Relaxed structures: P63/mmc Zn(0001) on P63/mmc BN(0001)

1 cell of Zn(0001) on 1 of BN(0001), with [2-1-10] along [11-20]; the film is strained by −4.8% and −4.8% in the plane and +10.1% along its normal. The learned potential PET-MAD placed the film on the substrate, for up to three pairs of terminations. DFT then relaxed up to 6 Å on each side of the interface, with the rest of the substrate held and the rest of the film rigid, and the same atoms of each slab alone.

The interface (6 B, 6 N and 5 Zn atoms), relaxed in r2SCAN+rVV10:
17
Lattice="2.5023 0 0 -1.2511 2.1671 0 0 0 44.8" pbc="T T F"
N 1.268 0.723 7.297
B 0.017 1.445 7.298
B 1.242 0.713 10.62
N -0.01 1.436 10.62
N 1.251 0.722 13.989
B 0 1.445 13.989
B 1.251 0.722 17.225
N 0 1.445 17.225
N 1.246 0.732 20.537
B -0.005 1.454 20.537
B 1.221 0.736 23.831
N -0.03 1.458 23.828
Zn -0.035 1.477 27.18
Zn 2.487 0.026 29.713
Zn -0.031 1.481 32.236
Zn 2.472 0.031 34.834
Zn -0.03 1.48 37.432

The slab of P63/mmc BN(0001) alone (6 B and 6 N atoms), relaxed in r2SCAN+rVV10:
12
Lattice="2.5023 0 0 -1.2511 2.1671 0 0 0 30.24" pbc="T T F"
N 1.268 0.723 6.806
B 0.017 1.445 6.806
B 1.242 0.713 10.129
N -0.01 1.436 10.129
N 1.251 0.722 13.498
B 0 1.445 13.498
B 1.251 0.722 16.733
N 0 1.445 16.733
N 1.25 0.726 20.097
B -0.001 1.448 20.098
B 1.224 0.734 23.434
N -0.028 1.457 23.433

The strained slab of P63/mmc Zn(0001) alone (5 Zn atoms), relaxed in r2SCAN+rVV10:
5
Lattice="2.5023 0 0 -1.2511 2.1671 0 0 0 24" pbc="T T F"
Zn -0.037 1.471 6.803
Zn 2.467 0.035 9.39
Zn -0.023 1.481 12.001
Zn 2.48 0.031 14.599
Zn -0.022 1.48 17.197
